Relaxed point defects in Ni9Hf8Sn8 (P-4m2)

Each is one defect in a periodic cell, named by the atoms that it adds and removes. Nearby atoms may have rearranged, and its site needn't be the most stable one. Unless it was free, the lattice is the bulk crystal's, which may come from another functional.

One interstitial O atom (Hf16Ni18OSn16), relaxed in r2SCAN with the lattice free:
51
Lattice="-4.3195 -4.3289 0 -8.639 0 0 21.5976 0 -24.5032" pbc="T T T"
Ni 8.642 -4.323 -24.393
Ni 12.961 -4.323 -24.268
Sn 10.784 -4.323 -22.897
Sn 15.138 -4.323 -22.897
Hf 12.961 -2.162 -22.861
Hf 17.281 -2.156 -22.861
Ni 10.801 -2.159 -21.33
Ni 15.121 -2.159 -21.33
Hf 6.482 -4.323 -19.848
Hf 10.801 -4.323 -19.848
Sn 8.642 -2.157 -19.829
Sn 12.961 -2.161 -19.829
Ni 4.322 -4.323 -18.326
Ni 8.642 -4.323 -18.327
Sn 2.162 -4.323 -16.815
Sn 6.482 -4.323 -16.815
Hf 4.322 -2.159 -16.812
Hf 8.642 -2.159 -16.812
Ni 6.482 -2.159 -15.299
Ni 10.801 -2.159 -15.299
Hf 2.162 -4.323 -13.787
Hf 6.482 -4.323 -13.787
Sn 4.322 -2.159 -13.784
Sn 8.642 -2.159 -13.784
Ni 0.003 -4.323 -12.272
Ni 4.322 -4.323 -12.271
Sn -2.156 -4.323 -10.757
Sn 2.162 -4.323 -10.757
Hf 0.003 -2.158 -10.758
Hf 4.322 -2.16 -10.758
Ni -2.157 -2.159 -9.243
Ni 2.162 -2.159 -9.243
Hf -2.16 -4.323 -7.73
Hf 2.165 -4.323 -7.73
Sn 0.003 -2.161 -7.729
Sn 4.322 -2.157 -7.729
Ni -4.317 -4.323 -6.208
Ni 0.003 -4.323 -6.218
Sn -6.487 -4.323 -4.704
Sn -2.147 -4.323 -4.704
Hf -4.317 -2.162 -4.701
Hf 0.003 -2.156 -4.701
Ni -6.477 -2.159 -3.197
Ni -2.157 -2.159 -3.197
Hf -10.623 -4.323 -1.67
O -8.636 -4.323 -1.745
Hf -6.65 -4.323 -1.67
Sn -4.317 -2.497 -1.691
Sn -8.636 -1.821 -1.691
Ni -6.477 -2.159 -0.138
Ni -2.157 -2.159 -0.138
